Relaxed structures: Fm-3m Cu(100) on Fd-3m SrPd2(100)

5 cells of Cu(100) on 1 of SrPd2(100), with [031] along [011]; the film is strained by −1.8% and −1.8% in the plane and +2.3% along its normal. The learned potential PET-MAD placed the film on the substrate, for up to three pairs of terminations. DFT then relaxed up to 6 Å on each side of the interface, with the rest of the substrate held and the rest of the film rigid, and the same atoms of each slab alone.

The strained slab of Fm-3m Cu(100) alone (Cu35), relaxed in r2SCAN+rVV10:
35
Lattice="5.5391 0 0 0 5.5391 0 0 0 24" pbc="T T F"
Cu 1.107 0.509 6.579
Cu 3.323 1.617 6.578
Cu 5.538 2.725 6.579
Cu 2.214 3.832 6.578
Cu 4.43 4.941 6.579
Cu 4.984 1.063 8.355
Cu 1.661 2.171 8.354
Cu 3.876 3.279 8.354
Cu 0.553 4.387 8.355
Cu 2.769 5.495 8.354
Cu 1.107 0.509 10.179
Cu 3.323 1.617 10.179
Cu 5.538 2.725 10.179
Cu 2.215 3.833 10.179
Cu 4.431 4.941 10.179
Cu 4.985 1.063 12.001
Cu 1.661 2.171 12.001
Cu 3.877 3.279 12.001
Cu 0.554 4.386 12.001
Cu 2.769 5.494 12.001
Cu 1.108 0.51 13.8
Cu 3.324 1.618 13.8
Cu 0 2.726 13.8
Cu 2.216 3.834 13.8
Cu 4.431 4.941 13.8
Cu 4.983 1.062 15.616
Cu 1.66 2.17 15.616
Cu 3.876 3.278 15.616
Cu 0.552 4.386 15.616
Cu 2.768 5.494 15.616
Cu 1.105 0.509 17.379
Cu 3.321 1.617 17.379
Cu 5.537 2.724 17.379
Cu 2.213 3.832 17.379
Cu 4.429 4.94 17.379

The interface (Cu35Pd12Sr6), relaxed in r2SCAN+rVV10:
53
Lattice="5.5391 0 0 0 5.5391 0 0 0 38.4" pbc="T T F"
Pd 1.433 2.768 7.312
Sr 2.761 0 7.696
Pd 5.51 1.389 9.043
Pd 5.514 4.15 9.045
Sr 2.806 2.771 9.938
Pd 1.385 0.001 10.925
Pd 4.124 0.001 10.902
Sr 0.012 2.77 11.886
Pd 2.77 1.385 12.867
Pd 2.77 4.154 12.867
Sr 0.018 5.537 13.834
Pd 1.407 2.767 14.813
Pd 4.158 2.767 14.791
Sr 2.819 0.003 15.771
Pd 0.009 1.386 16.706
Pd 0.006 4.138 16.702
Sr 2.804 2.782 17.848
Pd 1.326 5.524 18.532
Cu 5.162 0.497 20.3
Cu 0.754 3.771 20.302
Cu 3.014 4.879 20.327
Cu 1.9 1.564 20.429
Cu 4.121 2.683 20.487
Cu 3.553 0.994 22.182
Cu 0.238 2.12 22.176
Cu 2.428 3.247 22.169
Cu 4.668 4.361 22.164
Cu 1.321 5.434 22.164
Cu 5.214 0.463 23.997
Cu 1.891 1.566 23.986
Cu 4.104 2.681 23.986
Cu 0.779 3.782 23.997
Cu 2.994 4.891 23.991
Cu 3.55 1.015 25.816
Cu 0.227 2.123 25.816
Cu 2.443 3.23 25.816
Cu 4.658 4.338 25.816
Cu 1.335 5.446 25.816
Cu 5.213 0.462 27.615
Cu 1.889 1.57 27.615
Cu 4.105 2.678 27.615
Cu 0.781 3.785 27.615
Cu 2.997 4.893 27.615
Cu 3.549 1.014 29.43
Cu 0.225 2.122 29.43
Cu 2.441 3.23 29.43
Cu 4.657 4.338 29.43
Cu 1.333 5.446 29.43
Cu 5.21 0.461 31.193
Cu 1.886 1.568 31.193
Cu 4.102 2.676 31.193
Cu 0.779 3.784 31.193
Cu 2.994 4.892 31.193

The interface (Cu35Pd12Sr6), relaxed in r2SCAN+rVV10:
53
Lattice="5.5391 0 0 0 5.5391 0 0 0 36" pbc="T T F"
Pd 1.396 2.767 6.539
Pd 4.146 2.767 6.543
Sr 2.775 0.001 6.885
Pd 0.003 1.371 8.387
Pd 0.003 4.17 8.386
Sr 2.769 2.772 9.236
Pd 1.405 0.001 10.251
Pd 4.138 0.001 10.251
Sr 0 2.77 11.21
Pd 2.774 1.374 12.226
Pd 2.765 4.16 12.215
Sr 0.001 5.534 13.146
Pd 1.356 2.77 14.132
Pd 4.205 2.785 14.114
Sr 2.77 5.495 15.08
Pd 5.533 1.334 16.168
Pd 0.06 4.117 16.405
Sr 2.822 2.707 16.624
Cu 0.819 0.314 18.414
Cu 5.263 2.5 18.59
Cu 4.165 4.754 18.572
Cu 3.019 1.292 18.891
Cu 1.835 3.747 18.867
Cu 4.728 0.848 20.503
Cu 1.324 1.962 20.494
Cu 3.591 3.075 20.465
Cu 0.195 4.2 20.524
Cu 2.455 5.278 20.58
Cu 0.799 0.306 22.343
Cu 3.021 1.422 22.325
Cu 5.224 2.521 22.338
Cu 1.899 3.612 22.332
Cu 4.116 4.733 22.343
Cu 4.674 0.857 24.163
Cu 1.35 1.965 24.163
Cu 3.566 3.073 24.163
Cu 0.242 4.181 24.163
Cu 2.458 5.289 24.163
Cu 0.796 0.305 25.962
Cu 3.012 1.412 25.962
Cu 5.228 2.52 25.962
Cu 1.904 3.628 25.962
Cu 4.12 4.736 25.962
Cu 4.672 0.857 27.777
Cu 1.349 1.965 27.777
Cu 3.564 3.072 27.777
Cu 0.241 4.18 27.777
Cu 2.456 5.288 27.777
Cu 0.794 0.303 29.54
Cu 3.01 1.411 29.54
Cu 5.225 2.519 29.54
Cu 1.902 3.627 29.54
Cu 4.117 4.734 29.54
